Relaxed point defects in ZnP2O6 (C2/c)

Each is one defect in a periodic cell, named by the atoms that it adds and removes. Nearby atoms may have rearranged, and its site needn't be the most stable one. Unless it was free, the lattice is the bulk crystal's, which may come from another functional.

One interstitial O atom (O13P4Zn2), relaxed in r2SCAN with the lattice free:
19
Lattice="-1.566 0.1554 4.8075 4.8015 -4.5791 -0.2087 9.6182 -0.0084 -0.046" pbc="T T T"
O 3.296 -0.069 0.189
O 0.923 -0.679 0.681
Zn 4.426 -3.583 0.948
O 5.753 -2.065 0.945
O 2.752 -2.45 0.993
P 2.344 -1.031 1.036
P 6.382 -0.738 1.128
O 7.811 -0.658 1.607
O 10.27 -4.457 1.927
O 7.479 -3.829 2.555
O 2.725 -0.698 2.551
O 4.949 -3.846 2.953
O 9.874 -2.288 3.095
P 10.445 -3.644 3.298
Zn 8.347 -1.002 3.527
P 6.273 -3.492 3.566
O 11.875 -3.809 3.749
O 6.635 -2.098 3.931
O 9.49 -4.403 4.337
